Relaxed structures from a DFT study of perovskite BaTiO3 with 2 Al for Ti and 1 O vacancy in 8 formula units; lowest arrangement found, stress-free

They can include metastable forms, forms that only their symmetry keeps from distorting, and reference structures, such as a clean host or a free molecule. Many lattices were held, and may come from another functional. Learned potentials proposed many of the starting structures, and made any amorphous part.

A crystal, started in the perovskite structure (Al2Ba8Ti6O23), loosely relaxed in PBEsol with the lattice free:
{"group": "Pmm2", "cell": {"a": 7.834, "b": 7.847, "c": 8.106}, "sites": [["Al", "1b", 0, 0.5, 0.217], ["Al", "1b", 0, 0.5, 0.7792], ["Ba", "4i", 0.25, 0.2501, 0.999], ["Ba", "4i", 0.251, 0.2491, 0.499], ["O", "1a", 0, 0, 0.4889], ["O", "1a", 0, 0, 0.9854], ["O", "1b", 0, 0.5, 0.9981], ["O", "1c", 0.5, 0, 0.4894], ["O", "1c", 0.5, 0, 0.99], ["O", "1d", 0.5, 0.5, 0.0084], ["O", "1d", 0.5, 0.5, 0.5052], ["O", "2e", 0.2498, 0, 0.2419], ["O", "2e", 0.2505, 0, 0.7423], ["O", "2f", 0.2429, 0.5, 0.2586], ["O", "2f", 0.243, 0.5, 0.7408], ["O", "2g", 0, 0.2569, 0.2547], ["O", "2g", 0, 0.2571, 0.7372], ["O", "2h", 0.5, 0.2497, 0.2483], ["O", "2h", 0.5, 0.2504, 0.749], ["Ti", "1a", 0, 0, 0.2614], ["Ti", "1a", 0, 0, 0.7561], ["Ti", "1c", 0.5, 0, 0.2585], ["Ti", "1c", 0.5, 0, 0.7607], ["Ti", "1d", 0.5, 0.5, 0.2393], ["Ti", "1d", 0.5, 0.5, 0.7341]]}

A crystal, started in the perovskite structure (Al2Ba8Ti6O23), relaxed in PBEsol with the lattice free:
{"group": "P4mm", "cell": {"a": 7.834, "c": 8.134}, "sites": [["Al", "1b", 0.5, 0.5, 0.2175], ["Al", "1b", 0.5, 0.5, 0.7805], ["Ba", "4d", 0.2492, 0.2492, 0.4949], ["Ba", "4d", 0.25, 0.25, 0.9951], ["O", "1a", 0, 0, 0.009], ["O", "1a", 0, 0, 0.5104], ["O", "1b", 0.5, 0.5, 0.9992], ["O", "2c", 0, 0.5, 0.0109], ["O", "2c", 0, 0.5, 0.5075], ["O", "4e", 0, 0.2497, 0.2544], ["O", "4e", 0, 0.2503, 0.7548], ["O", "4f", 0.257, 0.5, 0.2588], ["O", "4f", 0.2571, 0.5, 0.7415], ["Ti", "1a", 0, 0, 0.236], ["Ti", "1a", 0, 0, 0.7383], ["Ti", "2c", 0, 0.5, 0.2387], ["Ti", "2c", 0, 0.5, 0.7334]]}

A crystal, started in the perovskite structure (Al2Ba8Ti6O23), relaxed in r2SCAN+rVV10 with the lattice free:
{"group": "P4mm", "cell": {"a": 7.851, "c": 8.179}, "sites": [["Al", "1b", 0.5, 0.5, 0.2158], ["Al", "1b", 0.5, 0.5, 0.7819], ["Ba", "4d", 0.25, 0.25, 0.9952], ["Ba", "4d", 0.2503, 0.2503, 0.4949], ["O", "1a", 0, 0, 0.0107], ["O", "1a", 0, 0, 0.5113], ["O", "1b", 0.5, 0.5, 0.9991], ["O", "2c", 0, 0.5, 0.012], ["O", "2c", 0, 0.5, 0.5088], ["O", "4e", 0, 0.2499, 0.2546], ["O", "4e", 0, 0.2504, 0.7543], ["O", "4f", 0.2577, 0.5, 0.2576], ["O", "4f", 0.2577, 0.5, 0.7424], ["Ti", "1a", 0, 0, 0.2358], ["Ti", "1a", 0, 0, 0.7368], ["Ti", "2c", 0, 0.5, 0.2377], ["Ti", "2c", 0, 0.5, 0.733]]}

A crystal, started in the perovskite structure (Al2Ba8Ti6O23), relaxed in LDA with the lattice free:
{"group": "P4mm", "cell": {"a": 7.778, "c": 8.013}, "sites": [["Al", "1b", 0.5, 0.5, 0.2189], ["Al", "1b", 0.5, 0.5, 0.7794], ["Ba", "4d", 0.2489, 0.2489, 0.496], ["Ba", "4d", 0.2502, 0.2502, 0.9962], ["O", "1a", 0, 0, 0.0063], ["O", "1a", 0, 0, 0.5077], ["O", "1b", 0.5, 0.5, 0.9993], ["O", "2c", 0, 0.5, 0.0079], ["O", "2c", 0, 0.5, 0.5054], ["O", "4e", 0, 0.2497, 0.2533], ["O", "4e", 0, 0.2502, 0.7541], ["O", "4f", 0.2569, 0.5, 0.2589], ["O", "4f", 0.2571, 0.5, 0.741], ["Ti", "1a", 0, 0, 0.2382], ["Ti", "1a", 0, 0, 0.741], ["Ti", "2c", 0, 0.5, 0.2412], ["Ti", "2c", 0, 0.5, 0.7363]]}
